Relaxed structures: C2/c Y2GeO5(20-1) on P21/c La2SiO5(010)

1 cell of Y2GeO5(20-1) on 1 of La2SiO5(010), with [010] along [001]; the film is strained by +4.4% and −4.0% in the plane and +0.0% along its normal. The learned potential PET-MAD placed the film on the substrate, for up to three pairs of terminations. DFT then relaxed up to 6 Å on each side of the interface, with the rest of the substrate held and the rest of the film rigid, and the same atoms of each slab alone.

The strained slab of C2/c Y2GeO5(20-1) alone (10 Ge, 50 O and 20 Y atoms), relaxed in r2SCAN+rVV10:
80
Lattice="7.0117 0 0 -2.962 8.7938 0 0 0 32" pbc="T T F"
O 0.922 7.588 7.066
O 3.449 2.682 7.772
Y 5.598 3.19 8.119
O -0.023 5.079 8.222
Y 3.294 0.52 8.318
O 5.474 0.976 8.292
Ge 1.163 6.437 8.306
O -1.865 8.45 8.564
O 2.729 5.902 8.944
O 0.482 2.406 9.091
Ge -0.09 0.739 9.248
Y 2.389 3.631 9.38
Y -1.701 6.378 9.362
O 0.485 7.28 9.744
O 4.718 4.173 9.764
O 2.869 1.596 10.311
O 6.35 0.182 10.8
O 4.768 6.43 11.386
Y 2.326 7.017 11.542
O 2.493 4.433 11.665
Ge 3.115 1.168 11.966
Y 4.769 4.242 11.985
O -0.164 3.335 12.117
O 0.735 8.374 12.296
O 4.332 2.184 12.678
O 0.605 5.969 12.675
Y 6.408 1.25 12.816
Ge 1.107 4.322 12.805
O 1.674 1.065 13.005
Y -1.164 7.312 13.122
O 3.478 7.851 13.36
O 5.113 5.262 13.949
O 1.505 3.837 14.417
O -0.429 1.35 14.999
Y 1.988 1.779 15.232
O -1.42 8.103 15.361
Y 3.196 7.943 15.535
Ge 4.669 4.82 15.568
O 1.137 6.864 15.678
O 3.857 3.285 15.819
O 3.767 0.681 16.18
O 3.528 5.896 16.326
Ge -0.006 7.941 16.432
Y 1.463 4.815 16.466
O -0.928 4.656 16.639
Y 5.633 2.184 16.766
O 1.041 2.611 17.003
O 6.116 0.129 17.584
O -0.453 7.5 18.051
O 1.179 4.908 18.641
Y -1.191 5.449 18.875
O 5.944 2.897 18.995
Y 1.21 2.714 19.185
Ge 3.548 8.436 19.195
O 3.283 1.78 19.326
O 4.07 6.805 19.358
O 3.923 4.381 19.69
O 0.765 0.633 19.88
Ge 4.503 2.797 20.038
Y -0.114 8.517 20.025
O 2.163 8.325 20.337
Y 2.331 5.737 20.466
O -0.112 6.325 20.615
O 1.286 3.781 21.199
O 4.752 2.374 21.692
O -0.071 8.582 22.244
O 4.144 5.478 22.263
Y 5.239 0.336 22.638
Y -0.683 6.386 22.636
Ge 0.698 3.236 22.75
O 0.129 1.57 22.897
O 1.896 6.859 23.082
O -0.495 4.316 23.424
O 2.134 3.001 23.725
Y 4.317 3.455 23.68
Ge 3.465 6.327 23.706
O -2.379 7.701 23.761
Y 2.011 0.777 23.88
O 4.164 1.294 24.233
O 3.741 5.179 24.945
